Relaxed structures: P4132 Ta3Al2C(110) on P212121 Rb2S5(001)

2 cells of Ta3Al2C(110) on 3 of Rb2S5(001), with [001] along [010]; the film is strained by −1.2% and −3.2% in the plane and +1.6% along its normal. The learned potential PET-MAD placed the film on the substrate, for up to three pairs of terminations. DFT then relaxed up to 6 Å on each side of the interface, with the rest of the substrate held and the rest of the film rigid, and the same atoms of each slab alone.

The interface (48 Al, 24 C, 36 Rb, 90 S and 72 Ta atoms), relaxed in r2SCAN+rVV10:
270
Lattice="0 6.8191 0 -19.6805 0 0 0 0 53.76" pbc="T T F"
S -13.545 2.663 6.679
S -6.985 2.663 6.679
S -0.424 2.663 6.679
Rb -16.844 5.051 7.236
Rb -10.284 5.051 7.236
Rb -3.723 5.051 7.236
S -16.735 1.645 7.254
S -10.175 1.645 7.254
S -3.614 1.645 7.254
S -14.756 1.186 7.476
S -8.196 1.186 7.476
S -1.636 1.186 7.476
S -13.542 4.337 7.951
S -6.982 4.337 7.951
S -0.421 4.337 7.951
S -19.02 3.999 9.655
S -12.459 3.999 9.655
S -5.899 3.999 9.655
Rb -18.901 0.574 9.819
Rb -12.341 0.574 9.819
Rb -5.781 0.574 9.819
Rb -15.618 2.841 10.338
Rb -9.058 2.841 10.338
Rb -2.498 2.841 10.338
S -15.776 6.255 10.541
S -9.216 6.255 10.541
S -2.655 6.255 10.541
S -16.85 5.952 12.262
S -10.29 5.952 12.262
S -3.73 5.952 12.262
S -17.993 2.273 12.714
S -11.433 2.273 12.714
S -4.873 2.273 12.714
S -13.396 1.705 12.808
S -6.836 1.705 12.808
S -0.276 1.705 12.808
Rb -13.621 5.131 12.937
Rb -7.061 5.131 12.937
Rb -0.501 5.131 12.937
S -16.764 0.791 13.508
S -10.204 0.791 13.508
S -3.644 0.791 13.508
S -16.037 4.201 15.416
S -9.476 4.201 15.416
S -2.916 4.201 15.416
Rb -19.18 1.721 15.987
Rb -12.62 1.721 15.987
Rb -6.059 1.721 15.987
S -19.404 5.114 16.116
S -12.844 5.114 16.116
S -6.284 5.114 16.116
S -14.808 5.682 16.21
S -8.248 5.682 16.21
S -1.687 5.682 16.21
S -15.951 2.542 16.662
S -9.391 2.542 16.662
S -2.83 2.542 16.662
S -17.005 2.857 18.386
S -10.445 2.857 18.386
S -3.885 2.857 18.386
Rb -17.183 6.267 18.581
Rb -10.623 6.267 18.581
Rb -4.063 6.267 18.581
Rb -13.903 3.961 19.089
Rb -7.343 3.961 19.089
Rb -0.783 3.961 19.089
S -13.725 0.553 19.284
S -7.165 0.553 19.284
S -0.605 0.553 19.284
S -19.231 0.868 21.008
S -12.671 0.868 21.008
S -6.11 0.868 21.008
S -18.088 4.546 21.46
S -11.528 4.546 21.46
S -4.967 4.546 21.46
S -16.124 5.114 21.554
S -9.564 5.114 21.554
S -3.004 5.114 21.554
Rb -15.9 1.688 21.683
Rb -9.339 1.688 21.683
Rb -2.779 1.688 21.683
S -19.317 6.028 22.254
S -12.757 6.028 22.254
S -6.196 6.028 22.254
S -13.484 2.618 24.162
S -6.924 2.618 24.162
S -0.364 2.618 24.162
Rb -16.901 5.098 24.733
Rb -10.341 5.098 24.733
Rb -3.781 5.098 24.733
S -16.677 1.705 24.862
S -10.116 1.705 24.862
S -3.556 1.705 24.862
S -14.713 1.137 24.956
S -8.153 1.137 24.956
S -1.593 1.137 24.956
S -13.57 4.277 25.408
S -7.01 4.277 25.408
S -0.45 4.277 25.408
S -5.894 4.005 27.117
S -19.116 3.953 27.174
S -12.559 4.04 27.187
Rb -5.689 0.592 27.258
Rb -12.09 0.646 27.436
Rb -19.145 0.553 27.497
S -8.991 6.411 27.732
Rb -8.997 2.861 27.821
Rb -2.695 3.037 27.802
S -2.572 6.448 27.819
Rb -15.746 2.914 27.886
S -16.498 6.394 29.049
S -10.032 5.488 29.224
S -3.792 5.769 29.333
Rb -6.875 5.162 30.091
Rb -0.921 4.875 30.604
Rb -12.983 5.348 30.694
S -12.68 2.009 30.756
S -17.386 5.681 30.768
S -10.694 2.69 30.876
S -16.284 3.88 30.928
S -6.827 1.782 31.019
S -19.25 1.29 31.069
S -15.33 0.961 31.596
S -3.885 3.621 31.724
S -9.613 6.402 31.867
S -3.279 6.712 32.328
Ta -17.487 0.562 32.865
Al -10.418 1.501 32.864
Ta -7.716 0.645 32.981
Al -13.002 2.186 33.043
Ta -5.845 2.831 33.002
Ta -15.706 2.906 33.011
Al -0.513 1.249 33.076
Al -3.07 2.058 33.094
Al -14.753 0.23 33.727
Al -5.029 0.34 33.721
Al -18.399 3.104 33.753
Al -8.585 3.128 33.769
C -11.71 5.114 33.981
Ta -3.847 4.643 34.083
C -1.721 5.051 34.051
Ta -9.648 5.645 34.195
Ta -13.748 4.566 34.349
Ta -19.4 5.608 34.363
Ta -16.589 5.126 34.596
Ta -6.752 5.118 34.554
Ta -2.268 0.046 34.93
Ta -12.146 0.106 34.902
Ta -11.201 3.338 34.944
Ta -1.329 3.255 34.916
C -8.006 0.018 35.011
C -17.819 0.056 34.974
C -5.477 3.461 35.01
C -15.37 3.382 35.067
Ta -16.57 1.671 35.52
Ta -6.764 1.734 35.51
Ta -3.886 2.262 35.833
Ta -19.426 1.135 35.915
Ta -9.616 1.145 35.907
Ta -13.742 2.246 35.919
Al -4.818 6.473 36.227
C -11.673 1.708 36.299
C -1.826 1.656 36.319
Al -18.496 3.747 36.283
Al -8.668 3.761 36.265
Al -14.666 6.455 36.287
Al -12.885 4.734 37.015
Al -3.052 4.734 36.971
Al -10.44 5.489 36.995
Al -0.601 5.475 37.016
Ta -15.714 3.961 37.142
Ta -5.868 3.97 37.12
Ta -17.471 6.245 37.113
Ta -7.613 6.262 37.121
Ta -12.492 0.529 37.946
Ta -2.684 0.529 37.95
Ta -1.004 2.86 37.942
Ta -10.834 2.868 37.954
Al -15.359 1.315 38.123
Al -5.514 1.324 38.095
Al -17.805 2.071 38.116
Al -7.971 2.076 38.11
Al -19.593 0.359 38.824
Al -9.753 0.359 38.824
Al -13.582 3.038 38.826
Al -3.742 3.038 38.826
C -16.588 5.107 38.794
C -6.747 5.107 38.794
Ta -18.656 4.564 39.193
Ta -8.816 4.564 39.193
Ta -14.52 5.652 39.195
Ta -4.68 5.652 39.195
Ta -11.669 5.11 39.612
Ta -1.829 5.11 39.612
Ta -16.141 3.401 40.077
C -10.424 3.403 40.077
Ta -6.301 3.401 40.077
C -0.584 3.403 40.077
Ta -17.032 6.814 40.076
C -12.912 6.814 40.076
Ta -7.192 6.814 40.076
C -3.072 6.814 40.076
Ta -11.666 1.698 40.539
Ta -1.826 1.698 40.539
Ta -14.516 1.154 40.964
Ta -4.676 1.154 40.964
Ta -18.661 2.239 40.954
Ta -8.821 2.239 40.954
Al -13.578 3.77 41.327
Al -3.738 3.77 41.327
Al -19.596 6.445 41.325
Al -9.756 6.445 41.325
C -16.589 1.7 41.36
C -6.748 1.7 41.36
Al -17.817 4.732 42.044
Al -7.976 4.732 42.044
Al -15.362 5.482 42.047
Al -5.522 5.482 42.047
Ta -10.824 3.946 42.189
Ta -0.984 3.946 42.189
Ta -12.51 6.269 42.191
Ta -2.67 6.269 42.191
Ta -17.45 0.547 43.011
Ta -7.61 0.547 43.011
Ta -15.722 2.848 43.015
Ta -5.881 2.848 43.015
Al -10.43 1.331 43.135
Al -0.59 1.331 43.135
Al -12.901 2.062 43.138
Al -3.06 2.062 43.138
C -11.664 5.109 43.829
C -1.824 5.109 43.829
Al -14.666 0.333 43.917
Al -4.826 0.333 43.917
Al -18.508 3.06 43.915
Al -8.668 3.06 43.915
Ta -13.72 4.543 44.203
Ta -3.88 4.543 44.203
Ta -19.45 5.672 44.202
Ta -9.61 5.672 44.202
Ta -16.587 5.104 44.584
Ta -6.746 5.104 44.584
C -15.36 3.433 45.11
C -5.52 3.433 45.11
C -17.808 6.782 45.106
C -7.968 6.782 45.106
Ta -11.205 3.486 45.211
Ta -1.364 3.486 45.211
Ta -12.132 6.729 45.211
Ta -2.292 6.729 45.211
Ta -16.585 1.696 45.576
Ta -6.745 1.696 45.576
Ta -19.457 1.147 45.892
Ta -9.617 1.147 45.892
Ta -13.718 2.25 45.896
Ta -3.878 2.25 45.896
C -11.666 1.696 46.203
C -1.826 1.696 46.203
Al -18.436 3.674 46.529
Al -8.596 3.674 46.529
Al -14.729 6.532 46.528
Al -4.888 6.532 46.528
Ta -15.677 4.036 47.07
Ta -5.837 4.036 47.07
Al -12.95 4.682 47.087
Al -3.109 4.682 47.087
Al -10.374 5.53 47.082
Al -0.534 5.53 47.082
Ta -17.489 6.17 47.065
Ta -7.649 6.17 47.065

The strained slab of P4132 Ta3Al2C(110) alone (48 Al, 24 C and 72 Ta atoms), relaxed in r2SCAN+rVV10:
144
Lattice="0 6.8191 0 -19.6805 0 0 0 0 28" pbc="T T F"
Ta -17.526 0.622 7.011
Ta -7.686 0.622 7.011
Al -10.408 1.266 6.95
Al -0.568 1.266 6.95
Al -12.974 2.137 6.95
Al -3.134 2.137 6.95
Ta -15.697 2.781 7.011
Ta -5.857 2.781 7.011
Al -14.769 0.257 7.508
Al -4.928 0.257 7.508
Al -18.454 3.147 7.508
Al -8.614 3.147 7.508
C -11.691 5.111 7.873
C -1.851 5.111 7.873
Ta -13.743 4.55 8.174
Ta -3.903 4.55 8.174
Ta -19.48 5.672 8.174
Ta -9.64 5.672 8.174
Ta -16.611 5.111 8.458
Ta -6.771 5.111 8.458
Ta -12.172 0.063 8.867
Ta -2.332 0.063 8.867
Ta -11.21 3.341 8.868
Ta -1.37 3.341 8.868
C -17.834 0.021 8.968
C -7.994 0.022 8.968
C -15.389 3.381 8.968
C -5.549 3.381 8.968
Ta -16.612 1.701 9.469
Ta -6.771 1.701 9.469
Ta -19.485 1.142 9.834
Ta -9.645 1.142 9.834
Ta -13.738 2.262 9.834
Ta -3.898 2.262 9.834
Al -18.527 3.752 10.14
Al -8.686 3.752 10.14
Al -14.697 6.471 10.14
Al -4.856 6.471 10.14
C -11.691 1.702 10.232
C -1.851 1.702 10.232
Al -12.921 4.749 10.913
Al -3.081 4.749 10.913
Al -10.462 5.473 10.912
Al -0.622 5.473 10.912
Ta -15.739 3.97 11.049
Ta -5.899 3.97 11.049
Ta -17.483 6.252 11.049
Ta -7.643 6.252 11.049
Ta -12.527 0.535 11.876
Ta -2.687 0.535 11.876
Ta -10.856 2.868 11.877
Ta -1.016 2.868 11.877
Al -15.382 1.317 12.032
Al -5.541 1.317 12.032
Al -17.841 2.086 12.031
Al -8.001 2.086 12.031
Al -19.617 0.362 12.748
Al -9.777 0.362 12.748
Al -13.606 3.041 12.75
Al -3.766 3.041 12.75
C -16.612 5.111 12.718
C -6.771 5.111 12.718
Ta -18.68 4.567 13.117
Ta -8.84 4.567 13.117
Ta -14.544 5.655 13.118
Ta -4.704 5.655 13.118
Ta -11.693 5.113 13.535
Ta -1.852 5.113 13.535
Ta -16.165 3.405 14.001
C -10.448 3.406 14.001
Ta -6.325 3.405 14.001
C -0.608 3.406 14.001
Ta -17.056 6.817 14
C -12.936 6.818 13.999
Ta -7.216 6.817 14
C -3.096 6.818 13.999
Ta -11.69 1.701 14.463
Ta -1.85 1.701 14.463
Ta -14.54 1.158 14.888
Ta -4.7 1.158 14.888
Ta -18.685 2.242 14.878
Ta -8.845 2.242 14.878
Al -19.62 6.448 15.249
Al -9.78 6.448 15.249
C -16.613 1.703 15.283
C -6.772 1.703 15.283
Al -13.602 3.773 15.251
Al -3.762 3.773 15.251
Al -17.84 4.735 15.968
Al -8 4.735 15.968
Al -15.386 5.485 15.97
Al -5.545 5.485 15.97
Ta -10.848 3.95 16.112
Ta -1.007 3.95 16.112
Ta -12.534 6.272 16.115
Ta -2.694 6.272 16.115
Ta -17.474 0.55 16.935
Ta -7.634 0.55 16.935
Ta -15.746 2.851 16.939
Ta -5.905 2.851 16.939
Al -10.454 1.334 17.059
Al -0.614 1.334 17.059
Al -12.925 2.065 17.061
Al -3.084 2.065 17.061
Al -14.69 0.336 17.841
Al -4.849 0.336 17.841
Al -18.532 3.063 17.839
Al -8.692 3.063 17.839
C -11.688 5.112 17.753
C -1.847 5.112 17.753
Ta -13.744 4.547 18.127
Ta -3.904 4.547 18.127
Ta -19.474 5.675 18.126
Ta -9.634 5.675 18.126
Ta -16.611 5.107 18.508
Ta -6.77 5.107 18.508
C -15.384 3.436 19.034
C -5.544 3.436 19.034
C -17.832 6.785 19.03
C -7.992 6.785 19.03
Ta -11.229 3.489 19.135
Ta -1.388 3.489 19.135
Ta -12.156 6.732 19.134
Ta -2.315 6.732 19.134
Ta -16.609 1.699 19.5
Ta -6.769 1.699 19.5
Ta -19.481 1.15 19.816
Ta -9.641 1.15 19.816
Ta -13.742 2.253 19.819
Ta -3.901 2.253 19.819
C -11.69 1.699 20.127
C -1.85 1.699 20.127
Al -18.46 3.677 20.453
Al -8.62 3.677 20.453
Al -14.752 6.535 20.452
Al -4.912 6.535 20.452
Ta -15.701 4.04 20.993
Ta -5.861 4.04 20.993
Al -12.974 4.686 21.011
Al -3.133 4.686 21.011
Al -10.398 5.533 21.006
Al -0.558 5.533 21.006
Ta -17.513 6.173 20.989
Ta -7.673 6.173 20.989
